Relaxed crystal structures

GdI2Cl (C2/m), relaxed in r2SCAN+rVV10:
{"group": "C2/m", "cell": {"a": 7.574, "b": 12.483, "c": 7.292, "beta": 108.85}, "sites": [["Gd", "4g", 0, 0.1612, 0], ["I", "8j", 0.2492, 0.168, 0.745], ["Cl", "4i", 0.1926, 0, 0.2157]]}

Gd2CCl2 (P-3m1), relaxed in r2SCAN+rVV10:
{"group": "P-3m1", "cell": {"a": 3.751, "c": 9.214}, "sites": [["C", "1a", 0, 0, 0], ["Gd", "2d", "1/3", "2/3", 0.1487], ["Cl", "2d", "2/3", "1/3", 0.3383]]}

GdCl2 (R3m), relaxed in r2SCAN+rVV10:
{"group": "R3m", "cell": {"a": 3.731, "c": 19.39}, "sites": [["Gd", "3a", 0, 0, 0], ["Cl", "3a", 0, 0, 0.2432], ["Cl", "3a", 0, 0, 0.4234]]}

GdH2Cl (R-3m), relaxed in r2SCAN+rVV10:
{"group": "R-3m", "cell": {"a": 3.743, "c": 29.327}, "sites": [["Gd", "6c", 0, 0, 0.3891], ["Cl", "6c", 0, 0, 0.2171], ["H", "6c", 0, 0, 0.3126], ["H", "6c", 0, 0, 0.0477]]}

Gd2CI2 (P-3m1), relaxed in r2SCAN+rVV10:
{"group": "P-3m1", "cell": {"a": 3.896, "c": 10.537}, "sites": [["C", "1a", 0, 0, 0], ["Gd", "2d", "1/3", "2/3", 0.1266], ["I", "2d", "2/3", "1/3", 0.3327]]}

Gd2CCl2 (P3m1), relaxed in r2SCAN+rVV10:
{"group": "P3m1", "cell": {"a": 3.707, "c": 9.352}, "sites": [["C", "1a", 0, 0, 0], ["Gd", "1b", "1/3", "2/3", 0.1514], ["Gd", "1c", "2/3", "1/3", 0.8548], ["Cl", "1a", 0, 0, 0.3473], ["Cl", "1b", "1/3", "2/3", 0.666]]}

GdClF (R3m), relaxed in r2SCAN+rVV10:
{"group": "R3m", "cell": {"a": 3.601, "c": 16.367}, "sites": [["Gd", "3a", 0, 0, 0], ["F", "3a", 0, 0, 0.2626], ["Cl", "3a", 0, 0, 0.4464]]}

Gd3CCl4 (P3m1), relaxed in r2SCAN+rVV10:
{"group": "P3m1", "cell": {"a": 3.743, "c": 15.621}, "sites": [["C", "1a", 0, 0, 0], ["Gd", "1b", "1/3", "2/3", 0.0875], ["Gd", "1c", "2/3", "1/3", 0.9125], ["Gd", "1b", "1/3", "2/3", 0.4995], ["Cl", "1c", "2/3", "1/3", 0.2004], ["Cl", "1b", "1/3", "2/3", 0.7996], ["Cl", "1a", 0, 0, 0.3889], ["Cl", "1a", 0, 0, 0.6101]]}

Gd2NCl2 (P3m1), relaxed in r2SCAN+rVV10:
{"group": "P3m1", "cell": {"a": 3.632, "c": 9.275}, "sites": [["N", "1a", 0, 0, 0], ["Gd", "1b", "1/3", "2/3", 0.1618], ["Gd", "1c", "2/3", "1/3", 0.8736], ["Cl", "1a", 0, 0, 0.3564], ["Cl", "1b", "1/3", "2/3", 0.679]]}

Gd2CICl (P3m1), relaxed in r2SCAN+rVV10:
{"group": "P3m1", "cell": {"a": 3.828, "c": 9.882}, "sites": [["C", "1a", 0, 0, 0], ["Gd", "1b", "1/3", "2/3", 0.1362], ["Gd", "1c", "2/3", "1/3", 0.8628], ["I", "1c", "2/3", "1/3", 0.3584], ["Cl", "1b", "1/3", "2/3", 0.6895]]}

GdOCl (R-3m), relaxed in r2SCAN+rVV10:
{"group": "R-3m", "cell": {"a": 3.846, "c": 27.912}, "sites": [["Gd", "6c", 0, 0, 0.3852], ["O", "6c", 0, 0, 0.3029], ["Cl", "6c", 0, 0, 0.1139]]}

GdCl2 (R3m), relaxed in HSE06+D3:
{"group": "R3m", "cell": {"a": 3.708, "c": 18.907}, "sites": [["Gd", "3a", 0, 0, 0], ["Cl", "3a", 0, 0, 0.2417], ["Cl", "3a", 0, 0, 0.425]]}

GdCl2 (R3m), relaxed in r2SCAN+D4:
{"group": "R3m", "cell": {"a": 3.743, "c": 19.657}, "sites": [["Gd", "3a", 0, 0, 0], ["Cl", "3a", 0, 0, 0.2446], ["Cl", "3a", 0, 0, 0.4221]]}
